Relaxed structures from a DFT study of Ta on Si's site in SiC (P63mc)

They can include metastable forms and reference structures, such as a clean host or a free molecule. Learned potentials proposed many of the starting structures, and made any amorphous part.

A periodic cell (C48Si47Ta, net moment 1 μB), relaxed in HSE06:
96
Lattice="0 0 10.0772 9.2335 5.3309 0 0 10.6619 0" pbc="T T T"
Si 1.564 2.69 0.004
Si 4.623 2.67 0
Si 0.003 5.331 0.002
Si 3.08 5.324 0.007
Si 6.115 5.341 0.005
Si 1.578 7.943 0.008
Si 4.617 7.998 0.001
Si 7.665 8.056 0.006
Si 3.109 10.674 0.001
Si 6.152 10.668 0.006
Si 7.684 13.287 0.006
C 1.541 2.669 1.892
C 4.616 2.665 1.888
C -0.001 5.336 1.89
C 3.078 5.328 1.894
C 6.149 5.33 1.892
C 1.547 7.994 1.895
C 4.62 7.995 1.889
C 7.694 8.004 1.894
C 3.081 10.665 1.889
C 6.153 10.663 1.894
C 7.691 13.319 1.894
C 9.218 5.322 1.959
Si 0.002 1.775 2.526
Si 3.076 1.777 2.519
Si 1.535 4.447 2.521
Si 4.613 4.439 2.523
Si 7.684 4.436 2.538
Si 0.002 7.111 2.522
Si 3.083 7.105 2.524
Si 6.157 7.106 2.521
Si 1.538 9.778 2.525
Si 4.616 9.77 2.52
Si 7.694 9.779 2.522
Si 6.15 12.437 2.524
C 3.076 1.777 4.413
C 1.536 4.449 4.412
C 4.608 4.437 4.413
C 7.683 4.435 4.437
C 0 7.111 4.416
C 3.085 7.104 4.413
C 6.157 7.105 4.415
C 9.231 7.112 4.428
C 1.543 9.771 4.427
C 4.621 9.768 4.411
C 7.694 9.781 4.412
C 6.148 12.434 4.414
Si 1.54 2.675 5.032
Si 3.078 5.33 5.038
Si 6.145 5.324 5.036
Si 1.548 7.992 5.032
Si 4.622 7.994 5.04
Si 7.692 8.006 5.031
Si 3.087 10.659 5.032
Si 6.155 10.661 5.039
Si 9.232 10.667 5.04
Si 4.615 13.325 5.041
Si 7.685 13.32 5.037
Si 9.231 5.329 5.051
C 1.544 2.686 6.912
C 4.622 2.668 6.93
C 0.001 5.333 6.93
C 3.079 5.333 6.924
C 6.143 5.33 6.916
C 1.551 7.987 6.913
C 4.618 7.995 6.929
C 7.691 8.011 6.912
C 3.098 10.658 6.911
C 6.158 10.661 6.925
C 7.689 13.317 6.918
C 0.005 0.006 6.983
Si 1.591 0.919 7.533
Si 7.653 6.246 7.537
Si 0.004 8.839 7.536
Si 0.001 3.556 7.556
Si 3.087 3.561 7.558
Si 6.164 3.558 7.558
Si 1.545 6.215 7.56
Si 4.612 6.22 7.562
Si 3.08 8.887 7.555
Si 6.153 8.891 7.56
Si 7.693 11.545 7.562
Si 4.628 11.554 7.558
C 1.683 0.975 9.391
C 7.528 6.344 9.398
C 0.025 8.677 9.398
C 0.004 3.558 9.452
C 3.1 3.57 9.453
C 1.558 6.183 9.454
C 4.588 6.223 9.457
C 3.084 8.888 9.452
C 6.132 8.92 9.454
C 7.686 11.523 9.457
C 4.642 11.562 9.453
C 6.17 14.223 9.454
Ta 9.183 15.961 9.916

A periodic cell (C48Si47Ta, charge -2, net moment 3 μB), relaxed in HSE06:
96
Lattice="0 0 10.0772 9.2335 5.3309 0 0 10.6619 0" pbc="T T T"
Si 1.563 2.694 0.006
Si 3.075 5.331 0
Si 1.547 7.95 0
Si 7.66 8.024 -0.001
Si 3.118 10.669 0.006
Si 6.154 10.66 0.001
Si 7.688 13.308 0
C 1.547 2.676 1.896
C 4.62 2.667 1.883
C 0 5.332 1.883
C 3.079 5.333 1.891
C 6.149 5.334 1.89
C 1.541 7.992 1.891
C 4.618 7.996 1.884
C 7.693 8 1.891
C 0.017 10.67 1.933
C 3.092 10.663 1.895
C 6.159 10.662 1.891
C 7.694 13.32 1.891
Si 0.005 1.755 2.504
Si 3.077 1.777 2.515
Si 1.538 4.446 2.513
Si 4.616 4.446 2.514
Si 7.722 4.458 2.476
Si 3.079 7.108 2.513
Si 6.154 7.105 2.514
Si 1.523 9.788 2.506
Si 4.62 9.77 2.513
Si 7.695 9.774 2.514
Si 6.158 12.437 2.513
Si 9.23 12.439 2.514
C 0 1.784 4.423
C 3.074 1.775 4.413
C 4.609 4.435 4.407
C 7.687 4.437 4.413
C 1.536 4.453 4.407
C 3.084 7.105 4.407
C 6.158 7.104 4.411
C 1.546 9.769 4.424
C 4.625 9.766 4.408
C 7.695 9.779 4.408
C 6.145 12.435 4.407
C 9.231 12.442 4.411
Si 1.534 2.675 5.029
Si 4.613 2.663 5.04
Si 3.08 5.332 5.035
Si 6.153 5.322 5.029
Si 1.545 7.996 5.03
Si 4.623 7.991 5.038
Si 7.698 8.001 5.03
Si 3.084 10.652 5.029
Si 6.158 10.662 5.035
Si 9.232 10.669 5.038
Si 7.685 13.329 5.029
Si 9.232 5.329 5.056
C 1.543 2.688 6.904
C 4.616 2.665 6.927
C 0.001 5.33 6.925
C 3.079 5.332 6.918
C 6.135 5.325 6.906
C 1.552 7.981 6.906
C 4.617 7.997 6.925
C 7.688 8.014 6.906
C 3.1 10.653 6.905
C 6.157 10.662 6.918
C 7.679 13.312 6.906
C 0.007 10.664 6.988
Si 1.595 0.92 7.548
Si 7.644 6.243 7.55
Si 3.081 3.561 7.562
Si 6.163 3.558 7.558
Si 1.543 6.213 7.561
Si 4.611 6.221 7.565
Si 3.072 8.886 7.557
Si 6.153 8.891 7.562
Si 9.232 8.878 7.556
Si 4.625 11.549 7.562
Si 7.693 11.544 7.565
Si 9.229 14.158 7.55
C 6.15 3.551 9.446
C 7.469 6.349 9.373
C 0 8.625 9.375
C 3.071 8.885 9.449
C 9.229 8.879 9.449
C 1.764 11.679 9.378
C 3.097 3.583 9.453
C 1.551 6.177 9.451
C 4.575 6.223 9.457
C 6.127 8.917 9.452
C 7.677 11.515 9.457
C 4.652 11.553 9.452
Ta 0.012 0.006 9.8
Si 4.615 2.665 10.066
Si 6.135 5.336 10.076
Si 4.608 7.996 10.068
Si 9.227 10.655 10.068

A periodic cell (C48Si47Ta, charge +1), relaxed in DD-RSH-CAM:
96
Lattice="0 0 10.0772 9.2335 5.3309 0 0 10.6619 0" pbc="T T T"
Si 1.562 2.713 0.006
Si 4.618 2.667 0.001
Si 0.001 5.33 0.001
Si 3.079 5.332 0.004
Si 6.101 5.328 0.004
Si 1.572 7.951 0.004
Si 4.615 7.997 0.001
Si 7.671 8.047 0.005
Si 3.131 10.66 0.005
Si 6.157 10.662 0.003
Si 7.667 13.283 0.004
C 1.539 2.67 1.89
C 0 5.334 1.887
C 3.078 5.331 1.889
C 6.152 5.328 1.889
C 1.542 7.996 1.889
C 4.618 7.995 1.887
C 7.693 8 1.89
C 3.081 10.661 1.889
C 6.155 10.662 1.888
C 4.617 13.326 1.887
C 7.692 13.325 1.889
C 0 0.001 1.978
Si 3.079 1.779 2.522
Si 4.607 4.438 2.523
Si 7.667 4.427 2.548
Si 1.538 4.451 2.523
Si 0 7.105 2.523
Si 3.083 7.103 2.523
Si 6.152 7.108 2.522
Si 9.232 7.138 2.548
Si 1.564 9.759 2.548
Si 4.622 9.769 2.523
Si 7.693 9.781 2.523
Si 6.149 12.433 2.523
C 3.075 1.777 4.413
C 1.537 4.448 4.412
C 4.612 4.438 4.412
C 7.688 4.439 4.433
C 0 7.111 4.414
C 3.082 7.106 4.412
C 6.156 7.106 4.414
C 9.232 7.116 4.434
C 1.546 9.771 4.434
C 4.62 9.77 4.412
C 7.694 9.778 4.412
C 6.151 12.437 4.412
Si 0 0.001 5.042
Si 1.544 2.676 5.034
Si 3.078 5.331 5.035
Si 6.144 5.329 5.035
Si 1.546 7.988 5.035
Si 4.619 7.996 5.037
Si 7.688 8.007 5.035
Si 3.09 10.662 5.035
Si 6.155 10.662 5.036
Si 9.232 10.665 5.037
Si 4.616 13.326 5.037
Si 7.689 13.318 5.035
C 1.541 2.678 6.919
C 4.618 2.667 6.926
C 0 5.33 6.926
C 3.078 5.331 6.921
C 6.144 5.328 6.919
C 1.548 7.988 6.919
C 4.617 7.996 6.926
C 7.691 8.008 6.919
C 3.09 10.66 6.92
C 6.156 10.662 6.922
C 7.687 13.319 6.919
C -0.001 0 6.964
Si 1.574 0.909 7.52
Si 7.66 6.24 7.52
Si 0.002 8.845 7.519
Si 0 3.557 7.552
Si 3.085 3.56 7.553
Si 1.542 6.212 7.554
Si 4.609 6.221 7.554
Si 3.082 8.885 7.552
Si 6.151 8.892 7.555
Si 7.693 11.542 7.554
Si 4.626 11.553 7.553
Si 6.155 14.214 7.552
C 1.659 0.958 9.41
C 3.097 3.57 9.45
C 1.548 6.197 9.449
C 7.572 6.293 9.409
C 0.004 8.744 9.408
C 0.002 3.552 9.451
C 4.593 6.226 9.45
C 3.078 8.888 9.45
C 6.14 8.904 9.45
C 7.691 11.526 9.45
C 4.64 11.559 9.45
C 6.161 14.218 9.451
Ta 9.232 5.331 10.024

A periodic cell (C48Si47Ta, charge -1, net moment 2 μB), relaxed in DD-RSH-CAM:
96
Lattice="0 0 10.0772 9.2335 5.3309 0 0 10.6619 0" pbc="T T T"
Si 1.573 2.697 0.004
Si 3.077 5.329 -0.001
Si 6.107 5.351 0.001
Si 1.547 7.948 0.003
Si 7.656 8.027 0.003
Si 3.123 10.675 0.003
Si 7.688 13.276 0.002
C 0 0 1.91
C 1.543 2.668 1.893
C 4.619 2.666 1.882
C 0 5.329 1.883
C 3.078 5.33 1.889
C 6.151 5.331 1.892
C 1.541 7.99 1.892
C 4.616 7.997 1.883
C 7.69 8.001 1.892
C 3.083 10.663 1.893
C 6.155 10.662 1.888
C 7.692 13.323 1.892
Si 3.079 1.777 2.517
Si 1.538 4.443 2.518
Si 4.615 4.442 2.516
Si 7.712 4.453 2.511
Si 3.078 7.106 2.516
Si 6.153 7.107 2.516
Si 9.23 7.086 2.508
Si 1.519 9.782 2.507
Si 4.617 9.772 2.518
Si 7.693 9.775 2.516
Si 6.154 12.438 2.516
Si 9.232 12.437 2.516
C 3.076 1.776 4.412
C 1.538 4.449 4.408
C 4.612 4.437 4.407
C 7.692 4.441 4.425
C 0 7.11 4.411
C 3.086 7.105 4.407
C 6.157 7.107 4.411
C 9.232 7.115 4.423
C 1.544 9.769 4.422
C 4.622 9.769 4.408
C 7.696 9.781 4.407
C 6.149 12.437 4.407
Si 1.536 2.672 5.03
Si 4.614 2.663 5.037
Si 0.001 5.335 5.037
Si 3.079 5.331 5.032
Si 6.151 5.326 5.029
Si 1.548 7.994 5.029
Si 4.621 7.994 5.037
Si 7.696 8.005 5.03
Si 3.083 10.655 5.029
Si 6.157 10.662 5.032
Si 7.688 13.326 5.029
Si 0.004 0.002 5.063
C 1.543 2.688 6.906
C 4.618 2.666 6.926
C -0.001 5.331 6.925
C 3.078 5.329 6.916
C 6.136 5.325 6.906
C 1.552 7.979 6.906
C 4.616 7.995 6.925
C 7.686 8.016 6.907
C 3.1 10.654 6.905
C 6.155 10.662 6.916
C 7.68 13.313 6.906
C 0.003 0.001 6.999
Si 1.598 0.922 7.544
Si 7.641 6.25 7.548
Si 0 8.822 7.548
Si 3.084 3.56 7.558
Si 6.163 3.558 7.556
Si 1.544 6.21 7.558
Si 4.609 6.218 7.557
Si 3.073 8.886 7.553
Si 6.151 8.892 7.558
Si 9.232 8.879 7.553
Si 7.691 11.543 7.557
Si 4.626 11.552 7.558
C 1.761 1.016 9.377
C 7.478 6.343 9.382
C -0.001 8.636 9.382
C 3.069 8.889 9.449
C 9.232 8.874 9.449
C 3.106 3.582 9.451
C 6.17 3.562 9.452
C 1.554 6.177 9.45
C 4.573 6.228 9.451
C 6.128 8.919 9.45
C 7.682 11.509 9.45
C 4.656 11.561 9.451
Ta 0.011 0.006 9.782
Si 4.627 2.671 10.069
Si -0.001 5.322 10.069
Si 4.609 8 10.069
Si 6.155 10.662 10.076

A periodic cell (C48Si47Ta, net moment 1 μB), relaxed in DD-RSH-CAM:
96
Lattice="0 0 10.0772 9.2335 5.3309 0 0 10.6619 0" pbc="T T T"
Si 1.564 2.691 0.003
Si 4.623 2.67 -0.001
Si 0.003 5.33 0.002
Si 3.08 5.324 0.007
Si 6.114 5.341 0.004
Si 1.578 7.942 0.007
Si 4.616 7.998 0
Si 7.665 8.057 0.006
Si 3.11 10.674 0.001
Si 6.151 10.668 0.006
Si 7.684 13.286 0.005
C 1.541 2.668 1.891
C 4.616 2.665 1.888
C -0.001 5.335 1.89
C 3.078 5.328 1.894
C 6.149 5.33 1.892
C 1.547 7.994 1.895
C 4.62 7.995 1.889
C 7.694 8.003 1.894
C 3.08 10.665 1.889
C 6.153 10.663 1.893
C 7.691 13.319 1.893
C 9.217 5.322 1.961
Si 0.001 1.776 2.527
Si 3.076 1.777 2.519
Si 1.535 4.447 2.521
Si 4.613 4.439 2.522
Si 7.684 4.435 2.54
Si 0.002 7.11 2.522
Si 3.083 7.105 2.523
Si 6.156 7.106 2.521
Si 1.538 9.777 2.526
Si 4.616 9.77 2.52
Si 7.693 9.778 2.522
Si 6.15 12.437 2.524
C 3.076 1.777 4.413
C 1.536 4.449 4.412
C 4.608 4.437 4.413
C 7.682 4.435 4.438
C 0 7.111 4.416
C 3.085 7.104 4.413
C 6.157 7.104 4.415
C 9.231 7.113 4.429
C 1.543 9.771 4.428
C 4.621 9.768 4.411
C 7.694 9.781 4.412
C 6.148 12.434 4.414
Si 1.54 2.675 5.032
Si 3.078 5.33 5.038
Si 6.145 5.324 5.035
Si 1.548 7.992 5.032
Si 4.622 7.994 5.04
Si 7.692 8.007 5.031
Si 3.087 10.659 5.031
Si 6.155 10.661 5.039
Si 9.232 10.667 5.04
Si 4.615 13.325 5.041
Si 7.685 13.32 5.037
Si 9.231 5.329 5.051
C 1.544 2.687 6.912
C 4.622 2.668 6.93
C 0.001 5.333 6.93
C 3.079 5.333 6.924
C 6.142 5.33 6.916
C 1.551 7.987 6.913
C 4.617 7.995 6.929
C 7.691 8.011 6.912
C 3.099 10.658 6.911
C 6.158 10.661 6.925
C 7.689 13.316 6.918
C 0.006 0.006 6.984
Si 1.592 0.919 7.533
Si 7.653 6.246 7.538
Si 0.004 8.838 7.536
Si 0 3.556 7.556
Si 3.087 3.561 7.558
Si 6.165 3.558 7.557
Si 1.544 6.215 7.56
Si 4.612 6.22 7.562
Si 3.08 8.887 7.555
Si 6.153 8.891 7.56
Si 7.693 11.545 7.562
Si 4.628 11.555 7.558
C 1.685 0.976 9.39
C 7.528 6.345 9.399
C 0.026 8.677 9.398
C 0.005 3.558 9.453
C 3.1 3.57 9.453
C 1.558 6.183 9.454
C 4.587 6.224 9.457
C 3.083 8.889 9.452
C 6.131 8.921 9.454
C 7.686 11.522 9.457
C 4.643 11.563 9.453
C 6.171 14.223 9.454
Ta 9.185 15.963 9.92

A periodic cell (C48Si47Ta, charge -2, net moment 3 μB), relaxed in DD-RSH-CAM:
96
Lattice="0 0 10.0772 9.2335 5.3309 0 0 10.6619 0" pbc="T T T"
Si 1.565 2.696 0.005
Si 3.074 5.332 0
Si 3.121 10.67 0.005
Si 6.154 10.659 0
Si 7.687 13.305 0
C 1.548 2.675 1.895
C 4.621 2.668 1.882
C 0 5.331 1.883
C 3.079 5.334 1.89
C 6.15 5.334 1.89
C 1.54 7.993 1.89
C 4.618 7.996 1.883
C 7.693 7.998 1.89
C 0.017 10.67 1.934
C 3.091 10.664 1.895
C 6.159 10.661 1.891
C 7.695 13.321 1.891
Si 0.006 1.755 2.506
Si 3.078 1.778 2.516
Si 1.539 4.446 2.512
Si 4.615 4.446 2.514
Si 7.721 4.458 2.479
Si 3.079 7.108 2.513
Si 6.154 7.105 2.514
Si 1.523 9.788 2.509
Si 4.62 9.771 2.512
Si 7.695 9.773 2.514
Si 6.159 12.437 2.513
Si 9.23 12.438 2.514
C 0 1.785 4.425
C 3.074 1.775 4.413
C 4.609 4.436 4.407
C 7.686 4.437 4.415
C 1.536 4.453 4.407
C 3.084 7.106 4.407
C 6.158 7.104 4.411
C 1.546 9.769 4.425
C 4.625 9.766 4.407
C 7.696 9.779 4.407
C 6.145 12.435 4.406
C 9.231 12.442 4.411
Si 1.534 2.676 5.03
Si 4.613 2.663 5.039
Si 3.08 5.333 5.034
Si 6.153 5.322 5.029
Si 1.545 7.995 5.03
Si 4.622 7.991 5.037
Si 7.698 8.001 5.031
Si 3.085 10.652 5.03
Si 6.158 10.662 5.034
Si 9.232 10.668 5.038
Si 7.685 13.328 5.029
Si 9.231 5.329 5.056
C 1.543 2.688 6.905
C 4.616 2.665 6.927
C 0.001 5.33 6.925
C 3.079 5.332 6.917
C 6.135 5.326 6.907
C 1.552 7.981 6.906
C 4.617 7.998 6.924
C 7.688 8.014 6.906
C 3.1 10.653 6.905
C 6.157 10.662 6.918
C 7.679 13.312 6.906
C 0.007 10.664 6.99
Si 1.596 0.921 7.549
Si 7.643 6.244 7.549
Si 9.229 14.157 7.549
Si 3.081 3.561 7.561
Si 6.163 3.558 7.557
Si 1.544 6.213 7.56
Si 4.61 6.221 7.565
Si 3.072 8.886 7.556
Si 6.153 8.891 7.561
Si 9.232 8.878 7.556
Si 4.625 11.549 7.561
Si 7.694 11.543 7.565
C 6.151 3.552 9.446
C 7.469 6.347 9.373
C 3.069 8.886 9.449
C 9.229 8.876 9.449
C 1.764 11.679 9.38
C 9.232 13.957 9.375
C 3.098 3.584 9.453
C 1.55 6.177 9.45
C 4.574 6.224 9.457
C 6.126 8.917 9.451
C 7.677 11.513 9.457
C 4.654 11.554 9.452
Ta 0.012 0.006 9.8
Si 4.616 2.666 10.066
Si 6.132 5.337 10.076
Si 1.546 7.949 10.076
Si 4.606 7.997 10.068
Si 7.658 8.023 10.075
Si 9.228 10.653 10.067
